Relaxed surfaces of Zr2YN (Cmmm)

Miller indices refer to the conventional cell with roughly a = 5.1 Å, b = 9.3 Å, c = 3.3 Å. A slab's termination, or an adsorbate's site, needn't be the most stable one. Unless it was free, the lattice is the bulk crystal's, which may come from another functional.

A (100) slab (6 N, 6 Y and 12 Zr atoms), relaxed in r2SCAN:
24
Lattice="3.3056 0 0 0 9.4807 0 0 0 27.9966" pbc="T T F"
N 1.653 0 7.572
Zr 0 1.46 7.69
Y 1.653 4.74 7.743
Zr 0 8.02 7.69
Y 1.653 0 10.186
Zr 0 3.247 10.17
N 1.653 4.74 10.161
Zr 0 6.234 10.17
N 1.653 0 12.741
Zr 0 1.494 12.732
Y 1.653 4.74 12.706
Zr 0 7.987 12.732
Y 1.653 0 15.291
Zr 0 3.247 15.264
N 1.653 4.74 15.256
Zr 0 6.234 15.264
N 1.653 0 17.836
Zr 0 1.494 17.827
Y 1.653 4.74 17.81
Zr 0 7.987 17.827
Y 1.653 0 20.254
Zr 0 3.28 20.307
Zr 0 6.201 20.307
N 1.653 4.74 20.425

A (110) slab (4 N, 4 Y and 8 Zr atoms), relaxed in r2SCAN with the first 8 atoms held:
16
Lattice="3.3056 0 0 0 5.3776 0 0 0 31.6745" pbc="T T F"
Zr 0 0.736 12.127
N 1.653 4.796 12.833
Zr 0 3.479 13.538
Y 1.653 0.618 15.071
Zr 0 3.134 16.604
N 1.653 1.817 17.309
Zr 0 0.499 18.015
Y 1.653 3.016 19.548
Zr 0 3.588 7.741
N 1.653 2.326 8.301
Zr 0 0.99 9.011
Y 1.653 3.55 10.592
Zr 0 0.174 21.093
N 1.653 4.181 21.786
Zr 0 2.895 22.48
Y 1.653 0.011 23.853

A (021) slab (6 N, 6 Y and 12 Zr atoms), relaxed in r2SCAN:
24
Lattice="5.0786 0 0 2.5393 5.7791 0 0 0 29.8589" pbc="T T F"
Zr 5.079 1.133 7.755
N 2.539 4.927 8.221
Y 5.079 4.964 8.194
Zr 2.539 2.74 8.688
Zr 2.539 5.135 10.464
Y 5.079 2.953 10.832
N 2.539 2.954 10.874
Zr 2.539 0.785 11.354
Zr 2.539 3.211 13.09
N 2.539 1.052 13.581
Y 5.079 1.064 13.576
Zr 5.079 4.669 14.064
Zr 2.539 1.323 15.795
Y 2.539 4.928 16.283
N 5.079 4.941 16.278
Zr 5.079 2.782 16.769
Zr 5.079 5.208 18.505
Y 2.539 3.039 19.027
N 5.079 3.038 18.985
Zr 5.079 0.857 19.395
Zr 5.079 3.253 21.171
N 5.079 1.065 21.637
Y 2.539 1.028 21.664
Zr 2.539 4.859 22.103

A (041) slab (7 N, 7 Y and 14 Zr atoms), relaxed in r2SCAN:
28
Lattice="5.0786 0 0 2.5393 8.1351 0 0 0 27.3603" pbc="T T F"
Zr 5.079 4.719 7.803
N 5.079 6.915 7.922
Y 2.539 7 8.021
Zr 2.539 0.866 8.172
Zr 5.079 1.932 9.6
Y 2.539 4.204 9.81
N 5.079 4.164 9.809
Zr 5.079 6.418 10.169
Zr 2.539 7.406 11.509
Y 2.539 1.491 11.733
N 5.079 1.486 11.771
Zr 5.079 3.695 11.996
Zr 2.539 4.729 13.422
N 2.539 6.944 13.68
Y 5.079 6.944 13.68
Zr 5.079 1.023 13.939
Zr 2.539 2.057 15.364
N 2.539 4.266 15.589
Y 5.079 4.261 15.627
Zr 2.539 6.481 15.851
Zr 5.079 7.469 17.192
Y 5.079 1.548 17.55
N 2.539 1.588 17.552
Zr 2.539 3.82 17.761
Zr 5.079 4.886 19.188
Y 2.539 6.887 19.339
N 5.079 6.972 19.438
Zr 2.539 1.033 19.558
